Relaxed crystal structures

ErRu2Si2 (I4/mmm), relaxed in r2SCAN:
{"group": "I4/mmm", "cell": {"a": 4.151, "c": 9.453}, "sites": [["Er", "2a", 0, 0, 0], ["Ru", "4d", 0, 0.5, 0.25], ["Si", "4e", 0, 0, 0.3683]]}

Er3Ru4Al12 (P63/mmc), relaxed in r2SCAN:
{"group": "P6_3/mmc", "cell": {"a": 8.739, "c": 9.47}, "sites": [["Er", "6h", 0.1938, 0.3876, 0.25], ["Ru", "6g", 0.5, 0, 0], ["Ru", "2a", 0, 0, 0], ["Al", "12k", 0.1623, 0.3246, 0.5774], ["Al", "6h", 0.5608, 0.1216, 0.25], ["Al", "4f", "1/3", "2/3", 0.0105], ["Al", "2b", 0, 0, 0.25]]}

ErNbRu2 (Fm-3m), relaxed in r2SCAN:
{"group": "Fm-3m", "cell": {"a": 6.479}, "sites": [["Er", "4a", 0, 0, 0], ["Nb", "4b", 0.5, 0.5, 0.5], ["Ru", "8c", 0.25, 0.25, 0.25]]}

ErTaRu2 (Fm-3m), relaxed in r2SCAN:
{"group": "Fm-3m", "cell": {"a": 6.468}, "sites": [["Er", "4a", 0, 0, 0], ["Ta", "4b", 0.5, 0.5, 0.5], ["Ru", "8c", 0.25, 0.25, 0.25]]}

ErHf3Ru4 (Im-3m), relaxed in r2SCAN:
{"group": "Im-3m", "cell": {"a": 6.51}, "sites": [["Er", "2a", 0, 0, 0], ["Hf", "6b", 0, 0.5, 0.5], ["Ru", "8c", 0.25, 0.25, 0.25]]}

ErZr3Ru4 (Im-3m), relaxed in r2SCAN:
{"group": "Im-3m", "cell": {"a": 6.557}, "sites": [["Er", "2a", 0, 0, 0], ["Zr", "6b", 0, 0.5, 0.5], ["Ru", "8c", 0.25, 0.25, 0.25]]}

ErNbRuOs (F-43m), relaxed in r2SCAN:
{"group": "F-43m", "cell": {"a": 6.493}, "sites": [["Er", "4a", 0, 0, 0], ["Nb", "4b", 0.5, 0.5, 0.5], ["Ru", "4c", 0.25, 0.25, 0.25], ["Os", "4d", 0.75, 0.75, 0.75]]}

ErScNb2Ru4 (P4/mmm), relaxed in r2SCAN:
{"group": "P4/mmm", "cell": {"a": 4.53, "c": 6.412}, "sites": [["Er", "1a", 0, 0, 0], ["Sc", "1d", 0.5, 0.5, 0.5], ["Nb", "1c", 0.5, 0.5, 0], ["Nb", "1b", 0, 0, 0.5], ["Ru", "4i", 0, 0.5, 0.2552]]}

ErZr2TaRu4 (P4/mmm), relaxed in r2SCAN:
{"group": "P4/mmm", "cell": {"a": 4.587, "c": 6.532}, "sites": [["Er", "1a", 0, 0, 0], ["Ta", "1d", 0.5, 0.5, 0.5], ["Zr", "1c", 0.5, 0.5, 0], ["Zr", "1b", 0, 0, 0.5], ["Ru", "4i", 0, 0.5, 0.2627]]}

ErZrRuIr (F-43m), relaxed in HSE06:
{"group": "F-43m", "cell": {"a": 6.611}, "sites": [["Er", "4a", 0, 0, 0], ["Zr", "4b", 0.5, 0.5, 0.5], ["Ru", "4c", 0.25, 0.25, 0.25], ["Ir", "4d", 0.75, 0.75, 0.75]]}

ErZr3Ru4 (Im-3m), relaxed in r2SCAN+U:
{"group": "Im-3m", "cell": {"a": 6.569}, "sites": [["Er", "2a", 0, 0, 0], ["Zr", "6b", 0, 0.5, 0.5], ["Ru", "8c", 0.25, 0.25, 0.25]]}

ErZrRu2 (Fm-3m), relaxed in r2SCAN+U:
{"group": "Fm-3m", "cell": {"a": 6.608}, "sites": [["Er", "4a", 0, 0, 0], ["Zr", "4b", 0.5, 0.5, 0.5], ["Ru", "8c", 0.25, 0.25, 0.25]]}

ErScZr2Ru4 (P4/mmm), relaxed in r2SCAN:
{"group": "P4/mmm", "cell": {"a": 4.611, "c": 6.521}, "sites": [["Er", "1a", 0, 0, 0], ["Sc", "1d", 0.5, 0.5, 0.5], ["Zr", "1c", 0.5, 0.5, 0], ["Zr", "1b", 0, 0, 0.5], ["Ru", "4i", 0, 0.5, 0.2544]]}

ErScZr2Ru4 (P4/mmm), relaxed in r2SCAN:
{"group": "P4/mmm", "cell": {"a": 3.26, "c": 13.093}, "sites": [["Er", "1a", 0, 0, 0], ["Sc", "1b", 0, 0, 0.5], ["Zr", "2g", 0, 0, 0.2554], ["Ru", "2h", 0.5, 0.5, 0.1354], ["Ru", "2h", 0.5, 0.5, 0.376]]}

ErScZr2Ru4 (P4mm), relaxed in r2SCAN:
{"group": "P4mm", "cell": {"a": 4.607, "c": 13.093}, "sites": [["Er", "1a", 0, 0, 0], ["Er", "1b", 0.5, 0.5, -0.0019], ["Zr", "1a", 0, 0, 0.2553], ["Zr", "1b", 0.5, 0.5, 0.254], ["Sc", "1a", 0, 0, 0.5021], ["Zr", "1b", 0.5, 0.5, 0.5043], ["Zr", "1a", 0, 0, 0.7472], ["Sc", "1b", 0.5, 0.5, 0.7485], ["Ru", "2c", 0.5, 0, 0.1362], ["Ru", "2c", 0.5, 0, 0.3781], ["Ru", "2c", 0.5, 0, 0.6234], ["Ru", "2c", 0.5, 0, 0.8662]]}
